Relaxed structures: amorphous SiO2/HfO2 with an oxide layer of 75% Sr and 25% Be

Each slab has the added oxide between SiO2 below and HfO2 above. Learned potentials melted, quenched and relaxed it. DFT then relaxed only its middle, for up to 12 steps.

A slab (Be2Hf24O104Si24Sr6), relaxed in r2SCAN:
160
Lattice="10.5 0 0 0 10.5 0 0 0 29" pbc="T T F"
O 4.412 6.795 5.365
O 7.144 5.593 5.466
O 6.762 8.245 5.505
O 9.366 8.758 5.513
O 7.743 0.365 5.699
O 1.712 7.989 5.695
O 9.973 4.476 5.948
O 1.966 5.513 5.901
Si 6.051 6.814 5.88
Si 2.872 6.86 6.086
Si 7.913 9.271 6.094
O 7.751 3.126 6.244
Si 8.308 4.665 6.27
Si 0.274 8.526 6.333
O 5.55 1.588 6.375
Si 7.18 1.645 6.574
Si 0.908 4.649 6.807
O 0.64 10.018 6.824
O 3.124 0.401 6.925
O 1.903 3.441 7.33
Si 4.538 0.977 7.493
O 5.881 6.712 7.492
O 10.245 7.582 7.533
O 8.402 5.485 7.667
O 3.268 7.054 7.663
O 7.734 9.245 7.742
Si 1.796 0.036 7.795
O 4.245 4.676 7.868
O 7.498 1.3 8.152
O 0.429 5.288 8.239
Si 4.544 6.226 8.25
Si 3.195 3.532 8.342
Si 9.655 6.299 8.318
O 5.365 10.351 8.343
O 4.045 2.17 8.451
O 1.057 1.199 8.69
Si 6.973 10.341 8.701
O 2.264 9.379 8.841
O 2.779 3.899 9.836
O 4.525 6.711 9.771
O 9.178 6.528 9.855
Si 2.951 9.608 10.316
O 7.085 10.063 10.286
Si 1.016 1.144 10.356
O 6.785 5.709 10.492
O 4.525 9.77 10.474
O 2.457 0.566 10.829
O 10.439 0.13 11.045
O 0.832 2.624 11.012
Si 1.708 4.038 11.026
Si 5.549 6.583 10.978
O 0.881 5.334 11.117
Si 8.33 5.799 11.074
O 2.63 8.399 11.329
Si 5.871 9.586 11.272
O 5.986 8.002 11.626
O 8.654 4.343 11.679
O 4.796 5.741 12.136
O 2.728 4.013 12.409
O 8.25 6.706 12.436
Si 10.444 10.091 12.681
O 5.857 10.279 12.715
Sr 9.186 2.241 12.811
Si 2.264 8.211 12.882
O 0.659 8.575 12.922
Si 3.482 5.335 12.998
Sr 10.471 6.011 13.119
O 8.913 10.047 13.084
O 2.447 6.583 13.175
O 6.703 2.184 13.323
O 0.747 0.733 13.456
Sr 6.749 4.541 13.47
Si 5.941 0.93 13.898
Sr 7.472 8.463 14.024
O 3.085 8.946 14.021
O 0.253 3.705 14.177
Sr 2.258 2.303 14.358
O 4.187 4.949 14.39
O 4.522 1.261 14.665
O 8.298 3.703 15.147
O 6.556 0.047 15.177
Si 9.846 4.118 15.448
O 9.861 5.774 15.488
Be 2.869 8.793 15.513
O 5.557 6.989 15.786
Hf 3.938 5.787 16.235
O 2.63 7.4 16.238
O 8.167 7.761 16.287
O 2.775 4.073 16.362
O 3.018 10.087 16.411
Hf 5.02 0.279 16.47
Be 8.937 6.449 16.466
O 10.346 3.448 16.851
Sr 7.43 3.426 17.378
Hf 6.668 7.2 17.433
O 5.6 1.836 17.516
O 5.478 5.287 17.611
O 5.679 9.117 17.613
O 8.208 5.696 17.665
O 0.466 9.007 17.799
Hf 1.646 3.897 17.959
O 0.436 5.665 17.994
O 1.229 1.832 18.09
Hf 1.629 7.308 18.129
Hf 1.916 10.468 18.182
O 3.021 5.833 18.341
O 3.736 0.461 18.816
O 8.907 0.434 19.05
O 2.893 8.636 18.981
O 3.492 3.45 19.136
O 8.511 7.529 19.347
Hf 4.9 2.011 19.414
Hf 10.038 2.051 19.435
O 8.813 3.64 19.356
Hf 4.618 5.204 19.429
Hf 9.486 5.616 19.373
Hf 4.781 9.142 19.438
Hf 9.685 9.127 19.444
O 5.571 7.197 19.62
O 5.972 3.732 19.892
O 0.79 3.768 19.912
O 0.575 7.307 19.921
O 0.807 0.129 19.95
O 5.929 0.251 19.996
O 9.996 2.001 21.533
O 9.995 5.5 21.533
O 9.995 9 21.533
O 4.743 2.002 21.557
O 4.742 5.501 21.556
O 4.742 9.001 21.557
O 2.025 1.994 21.742
O 7.269 2.003 21.741
O 2.023 5.496 21.74
O 7.269 5.501 21.741
O 2.024 8.996 21.743
O 7.267 9.002 21.743
Hf 0.91 0.245 22.021
Hf 6.154 0.252 22.038
Hf 0.91 3.745 22.018
Hf 6.154 3.751 22.039
Hf 0.909 7.246 22.018
Hf 6.154 7.25 22.039
Hf 3.49 1.995 23.14
Hf 8.747 2 23.121
Hf 3.489 5.495 23.138
Hf 8.747 5.499 23.121
Hf 3.49 8.995 23.14
Hf 8.746 9 23.121
O 4.785 0.249 23.513
O 10.037 0.25 23.489
O 4.785 3.749 23.515
O 10.04 3.747 23.489
O 4.785 7.247 23.514
O 10.039 7.251 23.488
O 2.341 0.245 23.561
O 7.598 0.253 23.556
O 2.342 3.745 23.556
O 7.6 3.752 23.557
O 2.342 7.245 23.557
O 7.6 7.25 23.555

A slab (Be2Hf24O104Si24Sr6), relaxed in r2SCAN:
160
Lattice="10.5 0 0 0 10.5 0 0 0 29" pbc="T T F"
O 4.008 6.889 5.497
O 0.987 2.714 5.635
O 1.86 5.415 5.623
O 1.375 8.033 5.681
O 0.278 0.039 5.827
O 5.607 4.732 5.867
O 6.736 7.254 5.882
O 9.162 8.438 6.035
Si 2.464 6.873 6.094
O 5.872 1.86 6.218
Si 5.41 6.345 6.191
Si 0.933 4.253 6.256
Si 0.179 8.973 6.334
O 9.908 4.815 6.362
Si 1.073 1.298 6.487
O 6.916 9.828 6.48
O 2.594 0.757 6.708
Si 6.163 3.413 6.684
O 7.766 3.491 6.703
Si 7.649 8.38 6.673
Si 6.219 0.589 7.215
Si 8.824 4.387 7.502
O 2.664 7.051 7.714
O 1.383 4.031 7.786
O 5.21 6.527 7.79
O 4.829 0.07 7.911
O 0.377 8.959 7.932
O 0.527 1.597 8.016
Si 3.307 0.58 8.163
O 5.564 3.476 8.185
O 8.032 5.595 8.182
O 7.292 1.156 8.327
O 7.77 8.082 8.283
Si 3.836 6.4 8.641
O 9.531 3.603 8.743
O 3.392 2.081 8.785
Si 0.557 3.048 8.765
O 3.46 4.846 8.763
Si 4.21 3.451 9.049
Si 8.593 6.854 9.05
O 10.189 6.953 9.049
O 2.446 10.055 9.125
Si 0.764 8.232 9.287
Si 7.352 1.069 9.917
O 1.976 7.467 10.066
O 4.436 6.57 10.209
O 8.378 10.345 10.172
O 0.843 2.885 10.346
O 0.273 9.239 10.447
O 7.76 2.493 10.533
O 5.982 0.54 10.645
O 4.495 3.769 10.636
O 8.207 6.884 10.656
Sr 6.177 8.431 10.807
Si 4.044 5.235 11.225
Si 9.586 9.994 11.19
O 2.451 5.381 11.501
Si 1.784 6.88 11.609
O 10.175 0.891 11.68
Sr 2.444 0.08 11.753
Si 0.249 2.424 11.819
O 0.179 6.698 11.839
Si 7.825 2.888 12.115
Si 9.161 7.234 12.064
O 8.901 8.861 12.118
Si 5.807 0.64 12.347
O 9.417 3.228 12.385
O 6.985 4.184 12.479
O 4.437 1.353 12.638
O 4.807 5.468 12.605
O 2.559 7.755 12.683
O 7.157 1.558 12.826
O 1.45 2.376 12.82
O 6.039 9.627 12.83
O 0.815 9.484 13.346
O 8.616 6.698 13.423
Si 5.882 4.692 13.593
Be 2.152 8.732 13.879
O 3.252 9.893 14.193
Sr 3.12 2.577 14.476
O 5.294 3.568 14.586
O 6.404 5.811 14.586
Sr 9.707 4.899 14.739
Sr 7.024 8.075 14.853
O 8.564 10.113 14.942
Hf 10.439 9.766 15.041
O 7.939 3.531 15.244
Sr 6.995 1.391 15.382
O 1.771 8.347 15.535
O 1.141 0.594 15.951
Hf 3.371 9.973 16.095
O 0.791 3.429 16.188
Hf 6.747 4.636 16.346
O 3.782 1.356 16.486
O 8.256 6.019 16.473
O 5.333 9.4 16.464
O 0.24 6.053 16.935
O 10.074 8.96 16.907
O 5.537 6.172 17.033
O 3.483 4.206 17.223
O 8.978 2.002 17.304
Hf 0.453 1.742 17.389
Hf 1.232 7.814 17.409
O 6.118 2.531 17.451
Hf 1.485 4.544 17.666
O 2.589 9.303 18.007
O 2.448 6.384 18.137
Hf 4.056 2.462 18.195
Hf 9.043 5.946 18.288
O 7.662 8.031 18.3
Hf 6.042 9.215 18.294
O 1.985 2.54 18.407
O 7.723 4.386 18.383
Hf 4.351 5.836 18.446
O 7.446 0.201 18.602
Hf 9.113 9.45 18.596
Hf 7.701 2.401 18.677
O 4.634 0.331 19.002
O 10.384 0.507 19.011
O 10.398 4.375 18.958
O 10.272 7.669 19.045
O 4.88 7.798 19.112
O 4.994 4.064 19.17
Be 3.465 9.733 19.191
O 3.677 2.371 20.698
O 8.928 2.374 20.687
O 3.677 5.87 20.698
O 8.931 5.876 20.684
O 3.673 9.378 20.698
O 8.927 9.385 20.684
O 0.959 2.376 20.889
O 6.205 2.372 20.892
O 0.96 5.873 20.886
O 6.205 5.876 20.884
O 0.956 9.377 20.891
O 6.203 9.375 20.885
Hf 5.089 0.624 21.181
Hf 10.343 0.627 21.172
Hf 5.092 4.123 21.178
Hf 10.345 4.123 21.169
Hf 5.091 7.624 21.179
Hf 10.346 7.625 21.167
Hf 2.429 2.372 22.284
Hf 7.683 2.373 22.274
Hf 2.428 5.87 22.282
Hf 7.681 5.876 22.269
Hf 2.427 9.374 22.285
Hf 7.68 9.376 22.27
O 8.976 0.627 22.647
O 8.976 4.126 22.64
O 8.978 7.628 22.637
O 1.281 0.625 22.705
O 3.725 0.623 22.66
O 6.535 0.622 22.703
O 1.281 4.125 22.705
O 3.725 4.12 22.654
O 6.536 4.128 22.7
O 1.283 7.622 22.7
O 3.726 7.623 22.654
O 6.537 7.626 22.698

A slab (Be2Hf24O104Si24Sr6), relaxed in r2SCAN:
160
Lattice="10.5 0 0 0 10.5 0 0 0 28" pbc="T T F"
O 7.545 0.778 5.034
O 10.329 0.141 5.151
O 1.851 8.677 5.262
O 4.796 1.503 5.378
O 2.276 0.732 5.528
O 6.737 3.185 5.547
O 2.401 5.958 5.48
Si 8.825 0.057 5.763
Si 6.364 1.635 5.792
O 4.416 7.71 5.764
O 8.548 8.969 5.758
Si 2.773 7.508 5.916
Si 1.202 10.078 5.856
O 2.776 3.269 6.038
O 6.147 5.694 5.958
Si 3.366 1.736 6.145
Si 2.027 4.667 6.448
O 0.393 4.509 6.495
Si 6.69 4.343 6.659
O 9.346 6.672 6.699
Si 5.548 6.995 6.72
Si 8.456 7.984 7.024
O 8.212 4.478 7.202
O 6.854 7.806 7.232
O 8.913 0.657 7.295
Si 9.656 5.201 7.31
O 6.475 1.238 7.374
O 0.888 9.844 7.446
O 2.497 7.604 7.515
O 3.584 1.217 7.661
O 5.593 3.934 7.801
O 2.55 5.073 7.936
O 4.798 6.534 8.08
O 9.142 8.653 8.328
Si 7.773 1.135 8.357
Si 3.217 6.475 8.426
Si 0.05 9.358 8.749
O 1.3 1.927 8.914
O 10.115 5.268 8.857
Si 2.857 1.404 9.069
O 8.886 2.134 9.148
Si 4.979 3.706 9.362
O 7.199 0.179 9.5
O 0.563 8.014 9.572
Si 10.366 1.668 9.705
O 3.875 2.526 9.665
O 3.554 7.724 9.667
O 10.309 0.011 9.845
O 2.864 10.456 9.804
Si 0.301 6.379 9.947
O 1.895 5.939 10.005
O 4.158 4.963 10.084
O 6.233 3.39 10.323
Si 3.613 9.112 10.405
O 5.109 9.684 10.81
Si 6.637 10.32 10.978
Si 2.872 5.181 11.089
O 0.084 2.249 11.161
O 10.207 6.385 11.41
O 2.064 3.941 11.704
O 6.349 1.245 11.795
O 2.817 8.877 11.838
O 7.592 9.403 11.818
Si 6.279 2.904 11.898
Sr 9.818 8.747 11.989
Si 1.163 2.669 12.322
O 3.201 6.198 12.305
O 4.906 3.185 12.732
O 7.477 3.666 12.653
O 2.137 1.485 12.807
Si 3.166 7.712 12.982
Sr 4.299 0.282 13.1
O 0.26 3.179 13.538
O 4.524 8.19 13.627
Sr 0.502 5.574 13.762
O 1.884 7.726 13.975
O 9.085 7.72 14.098
Hf 7.707 3.787 14.647
Be 7.802 0.398 14.663
Hf 4.324 3.604 14.667
Sr 6.553 7.633 14.657
O 7.354 1.88 14.759
O 6.512 10.048 14.903
O 9.259 10.309 14.874
O 2.57 4.328 15.012
O 5.997 4.83 15.043
Sr 1.244 1.676 15.149
O 4.325 1.652 15.105
O 9.214 4.914 15.228
Si 9.439 8.706 15.29
Be 1.837 8.074 15.498
O 0.412 8.582 15.946
Hf 5.8 0.818 16.272
O 2.924 7.919 16.526
O 8.391 8.611 16.594
O 4.372 3.671 16.759
O 0.712 3.293 16.913
O 7.631 3.775 16.922
O 0.916 5.843 16.988
O 7.748 0.976 17.072
O 4.607 9.982 17.125
O 0.585 0.645 17.183
Hf 2.494 4.607 17.23
Hf 9.696 4.789 17.208
O 6.195 6.959 17.285
Hf 5.772 4.916 17.412
Hf 9.351 10.421 17.512
O 3.941 5.914 17.975
Hf 4.277 7.978 17.959
O 8.878 6.291 18.201
O 5.731 1.555 18.285
Sr 0.92 7.798 18.303
Hf 7.714 7.81 18.513
O 2.574 1.356 18.599
Hf 0.757 2.186 18.633
Hf 7.669 2.451 18.581
Hf 4.166 0.471 18.927
O 9.365 1.23 18.989
O 9.479 3.683 18.952
O 2.148 3.859 19.01
O 9.339 9.004 18.986
O 6.255 4.018 19.075
O 5.982 8.919 19.067
O 2.944 9.086 19.06
O 0.755 2.437 20.717
O 4.256 2.436 20.715
O 7.758 2.438 20.713
O 0.748 7.688 20.71
O 4.257 7.686 20.71
O 7.767 7.688 20.71
O 0.754 4.963 20.906
O 4.255 4.961 20.907
O 7.756 4.964 20.902
O 0.755 10.215 20.904
O 4.256 10.212 20.905
O 7.758 10.215 20.901
Hf 2.503 3.847 21.2
Hf 6.006 3.848 21.196
Hf 9.504 3.846 21.197
Hf 2.503 9.101 21.193
Hf 6.009 9.099 21.191
Hf 9.506 9.096 21.195
Hf 0.755 1.181 22.299
Hf 4.257 1.183 22.296
Hf 7.758 1.182 22.295
Hf 0.753 6.435 22.294
Hf 4.256 6.434 22.293
Hf 7.758 6.434 22.292
O 2.506 0.035 22.72
O 6.007 0.035 22.719
O 9.506 0.031 22.722
O 2.506 2.477 22.672
O 6.008 2.476 22.668
O 9.502 2.474 22.671
O 2.504 5.288 22.722
O 6.006 5.286 22.72
O 9.503 5.282 22.722
O 2.502 7.727 22.661
O 6.008 7.727 22.661
O 9.507 7.726 22.672

A slab (Be2Hf24O104Si24Sr6), relaxed in r2SCAN:
160
Lattice="10.5 0 0 0 10.5 0 0 0 29" pbc="T T F"
O 6.318 6.711 5.448
O 3.939 5.173 5.471
O 8.316 8.392 5.627
O 1.421 1.264 5.702
O 9.181 1.003 5.768
O 1.202 4.577 5.767
O 3.978 0.631 5.903
O 5.67 9.144 5.935
O 0.269 9.429 5.903
O 8.992 4.563 5.965
O 10.44 6.802 5.974
O 6.534 1.057 6.127
Si 5.37 5.598 6.14
Si 6.825 8.054 6.21
Si 0.126 0.5 6.286
O 6.305 4.277 6.296
Si 9.786 8.22 6.333
Si 2.709 4.539 6.359
Si 10.389 5.257 6.447
Si 5.329 0.082 6.577
Si 2.78 1.459 6.571
O 3.137 3.019 6.656
Si 7.97 1.132 6.85
Si 7.769 4.099 6.955
O 8.038 2.604 7.485
O 4.993 6.322 7.541
O 2.613 5.385 7.743
O 7.034 8.044 7.838
O 0.086 0.824 7.898
O 9.595 8.329 7.949
O 8.042 10.459 7.962
O 2.591 0.856 8.072
O 10.423 5.112 8.082
O 5.168 0.045 8.2
O 7.86 4.992 8.304
Si 8.206 8.943 8.527
Si 3.793 6.082 8.584
Si 1.27 0.757 8.999
Si 9.235 4.966 9.174
O 3.14 7.432 9.278
O 1.531 9.716 9.583
O 4.376 5.037 9.659
Si 5.166 0.245 9.8
O 8.249 8.582 10.113
O 4.506 1.717 10.207
O 1.055 1.791 10.197
O 9.115 3.662 10.157
O 9.421 6.219 10.179
Si 2.747 8.763 10.152
O 4.091 9.618 10.373
O 6.494 10.44 10.549
O 6.752 4.535 10.86
Si 5.198 5.019 11.044
Si 9.053 7.526 11.036
Si 8.03 3.725 11.366
Si 4.266 2.185 11.736
O 10.304 8.239 11.703
O 2.316 8.436 11.706
Si 1.207 1.643 11.811
O 5.09 6.375 11.832
O 4.52 3.791 11.94
O 7.691 2.351 12.11
O 0.743 0.136 12.232
O 2.751 1.872 12.213
Sr 5.98 8.724 12.196
O 8.1 7.081 12.299
Si 0.996 9.014 12.468
O 0.242 2.596 12.641
O 8.845 4.574 12.584
O 5.26 1.348 12.707
Si 6.822 1.456 13.206
Be 9.743 3.465 13.342
O 7.565 0.068 13.459
Si 8.338 5.934 13.491
Sr 4.613 5.516 14.044
O 0.906 8.92 14.056
O 6.946 5.666 14.211
Sr 9.751 0.524 14.371
O 4.651 7.876 14.375
O 6.695 2.29 14.614
O 9.472 6.255 14.566
O 9.354 3.122 14.742
O 3.944 3.377 15.179
O 4.745 0.308 15.474
Hf 5.253 2.076 15.936
Sr 0.642 7.498 15.93
Hf 4.434 8.944 15.906
Sr 7.467 6.727 16.328
O 1.006 2.544 16.406
Hf 9.815 3.615 16.522
Hf 2.609 3.742 16.649
O 0.915 5.082 16.92
O 3.81 5.441 16.908
O 9.136 8.422 16.853
O 5.88 8.417 17.096
O 3.002 8.582 17.201
O 3.536 2.037 17.349
O 9.088 2.019 17.551
O 8.85 5.107 17.552
O 6.104 2.096 17.921
O 6.24 5.111 18.308
O 0.742 9.014 18.339
Sr 0.948 1.524 18.649
O 7.621 10.053 18.645
Be 6.246 3.561 18.748
Hf 9.298 8.747 18.725
O 2.51 3.998 18.763
Hf 4.177 5.446 18.809
Hf 0.916 5.305 19.008
Hf 6.163 8.709 19.028
Hf 8.117 1.464 19.135
Hf 4.264 1.604 19.104
O 7.664 7.371 19.108
Hf 2.444 8.739 19.102
O 2.42 6.654 19.215
Hf 8.11 5.333 19.346
O 2.778 0.235 19.357
O 7.576 3.39 19.577
O 4.858 3.528 19.634
O 10.232 3.773 19.594
O 10.044 6.794 19.57
O 4.854 7.23 19.608
O 5.23 10.446 19.617
O 9.735 0.21 19.656
O 1.106 1.778 21.237
O 6.356 1.779 21.239
O 1.107 5.287 21.235
O 6.357 5.284 21.239
O 1.108 8.785 21.236
O 6.357 8.785 21.239
O 3.829 1.788 21.433
O 9.079 1.789 21.433
O 3.829 5.287 21.434
O 9.078 5.288 21.431
O 3.829 8.787 21.432
O 9.081 8.786 21.432
Hf 4.945 0.037 21.722
Hf 10.195 0.038 21.72
Hf 4.944 3.538 21.726
Hf 10.192 3.539 21.722
Hf 4.944 7.039 21.723
Hf 10.195 7.038 21.72
Hf 2.359 1.785 22.822
Hf 7.609 1.785 22.823
Hf 2.358 5.287 22.821
Hf 7.609 5.287 22.824
Hf 2.358 8.786 22.821
Hf 7.611 8.786 22.823
O 1.065 0.037 23.193
O 3.506 0.037 23.246
O 6.316 0.038 23.195
O 8.757 0.036 23.246
O 1.066 3.539 23.191
O 3.506 3.537 23.249
O 6.316 3.537 23.197
O 8.757 3.538 23.249
O 1.065 7.039 23.193
O 3.506 7.037 23.247
O 6.316 7.041 23.195
O 8.758 7.035 23.247

A slab (Be2Hf24O104Si24Sr6), relaxed in r2SCAN:
160
Lattice="10.5 0 0 0 10.5 0 0 0 29" pbc="T T F"
O 1.486 5.811 5.443
O 1.448 0.438 5.736
O 2.027 2.975 5.699
O 0.643 8.482 5.799
O 9.312 0.175 6.117
O 3.98 1.221 6.114
O 10.128 4.132 6.196
Si 1.259 4.335 6.156
O 6.756 0.891 6.28
Si 2.407 1.551 6.432
Si 1.515 7.2 6.352
O 5.111 9.277 6.36
Si 0.287 9.986 6.359
O 3.102 7.544 6.566
Si 5.26 0.381 6.685
Si 8.188 0.898 7.092
Si 4.492 8.036 7.244
O 8.543 2.497 7.418
O 7.865 5.227 7.372
O 5.612 6.841 7.439
Si 9.067 4.085 7.451
O 1.867 4.511 7.659
O 0.76 6.857 7.758
O 0.387 9.993 7.982
O 2.063 1.444 8.063
Si 6.961 6.324 8.238
O 5.217 0.581 8.285
O 8.077 10.421 8.437
Si 0.943 5.465 8.579
O 10.018 4.666 8.702
O 7.754 7.709 8.671
O 4.125 8.691 8.7
Si 0.948 0.635 8.983
Si 7.75 9.146 9.396
Si 4.861 9.972 9.393
O 6.512 5.601 9.593
O 10.367 1.617 9.717
O 1.64 5.608 10.023
O 6.255 9.374 10.02
O 1.736 10.434 10.198
O 8.798 8.989 10.579
O 4.111 10.473 10.689
O 5.472 3.902 11.166
Si 6.371 5.275 11.166
Si 2.67 0.635 11.445
Si 10.252 1.67 11.357
O 3.497 2.092 11.58
Si 2.001 5.864 11.587
O 7.865 4.917 11.767
O 2.444 7.433 11.766
Be 1.608 8.848 11.886
O 9.244 0.599 11.954
O 1.23 1.572 12.009
O 9.711 3.095 11.968
Si 4.224 3.429 12.048
O 3.13 4.673 12.116
O 5.832 6.416 12.118
Si 9.171 9.476 12.092
Sr 4.709 8.524 12.219
O 0.134 8.822 12.335
O 2.577 9.92 12.546
O 0.851 5.59 12.647
Si 8.49 3.83 12.779
O 7.946 9.171 13.099
O 7.378 2.794 13.268
O 4.774 3.083 13.591
Sr 1.094 3.476 13.585
O 6.088 0.63 13.992
Sr 7.73 6.869 13.962
O 9.123 4.624 14.054
Si 6.154 2.197 14.173
Sr 1.361 7.398 14.225
Be 6.821 9.749 14.25
O 5.747 8.521 14.351
O 3.655 7.101 15.008
O 9.757 8.04 14.95
O 9.851 0.15 15.318
O 10.088 2.73 15.606
Sr 4.388 4.654 15.563
Si 5.02 7.735 15.573
O 6.247 2.779 15.682
O 7.541 9.501 15.747
O 1.042 5.537 15.837
Si 9.155 9.214 15.792
O 5.958 6.412 15.938
Hf 9.691 4.751 16.066
O 8.488 6.221 16.345
Si 9.69 1.373 16.353
O 5.081 8.607 16.967
O 8.345 1.263 17.311
O 9.467 9.16 17.389
O 0.287 1.174 17.553
O 8.221 4.075 17.566
O 2.936 4.203 17.644
O 2.805 7.577 17.648
O 5.675 0.853 17.67
O 5.633 4.354 17.661
Hf 7.011 5.934 17.713
Sr 1.499 9.555 17.711
Hf 6.74 9.64 17.741
O 2.889 1.122 17.774
Hf 6.651 2.593 17.786
Hf 1.704 5.971 17.841
O 0.286 4.295 17.934
O 7.398 7.814 18.247
Hf 1.64 2.629 18.279
O 0.175 6.908 18.59
Hf 4.233 0.788 19.232
O 5.291 6.256 19.159
Hf 4.112 7.926 19.189
Hf 9.218 8.055 19.207
Hf 9.469 0.769 19.308
Hf 9.298 4.103 19.336
Hf 4.279 4.417 19.274
O 5.347 9.509 19.331
O 5.304 2.613 19.399
O 7.986 2.563 19.645
O 8.24 5.899 19.605
O 0.006 9.649 19.642
O 7.926 9.901 19.577
O 0.115 2.496 19.686
O 2.73 5.929 19.691
O 2.878 9.596 19.71
O 2.833 2.691 19.813
O 3.93 0.847 21.375
O 9.177 0.857 21.363
O 3.934 4.35 21.372
O 9.178 4.354 21.366
O 3.934 7.842 21.378
O 9.181 7.851 21.367
O 1.403 0.843 21.559
O 6.649 0.857 21.567
O 1.403 4.342 21.561
O 6.652 4.359 21.571
O 1.407 7.841 21.566
O 6.652 7.854 21.57
Hf 7.764 9.606 21.85
Hf 2.519 2.594 21.852
Hf 7.765 2.607 21.851
Hf 2.522 6.09 21.856
Hf 7.767 6.106 21.855
Hf 2.52 9.593 21.857
Hf 10.43 0.845 22.947
Hf 5.181 0.852 22.96
Hf 10.431 4.343 22.95
Hf 5.18 4.353 22.962
Hf 5.183 7.85 22.965
Hf 10.432 7.843 22.951
O 3.887 2.602 23.329
O 9.137 2.602 23.323
O 3.884 6.094 23.337
O 9.135 6.101 23.329
O 3.884 9.6 23.336
O 9.134 9.606 23.321
O 1.079 2.591 23.373
O 6.33 2.604 23.382
O 1.076 6.09 23.374
O 6.329 6.106 23.388
O 1.075 9.592 23.374
O 6.326 9.604 23.379

A slab (Be2Hf24O104Si24Sr6), relaxed in r2SCAN:
160
Lattice="10.5 0 0 0 10.5 0 0 0 29" pbc="T T F"
O 1.109 0.936 5.337
O 3.78 10.468 5.258
O 9.047 0.356 5.548
O 6.567 9.819 5.517
O 8.426 7.992 5.675
Si 2.573 0.771 6.018
Si 8.095 9.594 6.049
Si 10.237 1.318 6.172
O 10.096 2.97 6.182
O 6.473 6.124 6.174
Si 5.128 10.182 6.182
O 3.135 2.263 6.356
O 8.878 5.301 6.421
Si 7.968 6.648 6.531
O 5.051 3.951 6.702
O 5.435 1.147 6.864
Si 9.962 4.317 7.144
O 4.681 8.892 7.067
Si 4.541 2.48 7.152
Si 5.628 5.337 7.325
O 0.673 5.413 7.424
O 2.347 10.496 7.453
O 10.433 0.871 7.727
O 8.275 9.634 7.662
O 2.32 7.533 7.842
O 4.578 6.407 7.932
O 7.896 7.128 8.1
Si 3.906 7.888 8.081
Si 0.96 6.769 8.318
O 10.276 7.886 8.305
O 6.603 4.826 8.523
Si 1.273 0.52 8.558
O 9.624 3.639 8.591
Si 8.754 8.41 8.614
O 4.354 2.448 8.759
O 1.875 1.824 9.276
O 4.02 8.434 9.576
O 0.771 10.031 9.73
Si 3.153 2.67 9.877
O 2.563 4.204 9.941
O 0.967 6.227 9.857
O 8.783 9.173 10.049
Si 9.478 3.027 10.064
Si 6.924 4.708 10.123
O 9.438 1.402 10.259
O 7.989 3.528 10.485
Si 9.861 10.326 10.501
Si 1.343 4.932 10.768
O 7.433 6.117 10.763
O 0.153 3.736 10.933
Si 4.641 8.807 10.979
O 5.662 4.248 11.059
O 6.174 8.384 11.102
O 3.571 2.242 11.339
O 4.503 10.388 11.342
Si 6.862 7.146 11.921
O 10.057 10.112 12.066
O 3.598 8.413 12.242
O 1.613 5.314 12.288
O 5.483 6.417 12.544
Sr 5.633 1.831 12.569
Si 5.42 4.792 12.607
O 2.116 0.175 12.694
Si 3.596 10.03 12.732
Sr 2.086 2.949 13.119
O 7.837 7.484 13.088
O 4.043 4.301 13.173
Si 0.585 10.425 13.267
O 6.623 4.225 13.565
Sr 3.069 6.532 13.816
O 0.163 1.351 13.901
O 4.528 10.363 13.951
O 0.66 9.144 14.216
Sr 8.47 5.755 14.603
O 5.595 2.254 15.028
Be 5.976 3.828 15.007
O 1.9 2.805 15.633
O 4.95 4.864 15.607
Sr 6.069 9.25 15.745
Hf 0.132 2.135 15.81
O 9.55 3.78 15.802
O 4.321 7.41 15.86
O 9.186 7.537 16.043
Hf 0.148 8.802 16.125
Si 6.391 2.091 16.433
O 7.076 3.589 16.398
Si 5.251 6.207 16.413
O 10.093 0.218 16.459
O 7.446 0.874 16.485
O 6.788 6.722 16.508
O 1.837 7.967 16.643
Sr 3.39 3.465 17.405
O 5.321 1.949 17.674
Hf 8.715 3.885 17.733
O 10.165 2.305 17.869
O 9.844 5.66 17.919
O 4.545 5.966 17.916
O 7.492 9.138 17.867
O 4.826 9.154 17.874
Hf 8.373 7.212 18.014
Hf 3.309 7.85 17.984
O 9.916 8.873 18.132
Hf 8.66 0.326 18.172
O 7.413 5.216 18.593
O 7.794 2.354 18.728
O 2.452 1.584 18.856
O 2.454 9.53 18.951
O 1.75 4.098 19.103
Be 3.245 0.339 19.157
O 1.809 7.124 19.267
Hf 0.784 2.332 19.548
Hf 6.016 9.124 19.484
Hf 6.029 1.986 19.59
Hf 0.522 5.582 19.552
Hf 5.784 5.761 19.603
O 7.068 7.406 19.634
Hf 0.686 8.892 19.636
O 7.192 0.256 19.752
O 10.153 0.376 19.862
O 4.588 0.399 20.003
O 5.05 3.835 19.955
O 4.559 7.46 20.029
O 9.836 3.885 20.052
O 9.829 7.315 20.089
O 0.584 2.123 21.687
O 5.838 2.123 21.692
O 0.588 5.619 21.685
O 5.837 5.625 21.693
O 0.587 9.12 21.687
O 5.84 9.12 21.691
O 3.312 2.126 21.889
O 8.558 2.124 21.88
O 3.31 5.627 21.887
O 8.56 5.627 21.88
O 3.309 9.128 21.889
O 8.562 9.124 21.881
Hf 4.426 0.376 22.18
Hf 9.675 0.376 22.169
Hf 4.426 3.878 22.177
Hf 9.674 3.875 22.167
Hf 4.424 7.378 22.179
Hf 9.676 7.375 22.168
Hf 1.839 2.125 23.273
Hf 7.092 2.123 23.275
Hf 1.838 5.623 23.273
Hf 7.093 5.625 23.274
Hf 1.837 9.124 23.274
Hf 7.094 9.122 23.275
O 0.546 0.375 23.642
O 5.8 0.374 23.649
O 0.545 3.875 23.641
O 5.798 3.877 23.65
O 0.544 7.375 23.642
O 5.798 7.38 23.649
O 2.985 0.376 23.704
O 8.241 0.374 23.696
O 2.986 3.875 23.701
O 8.239 3.875 23.693
O 2.984 7.375 23.702
O 8.241 7.373 23.698
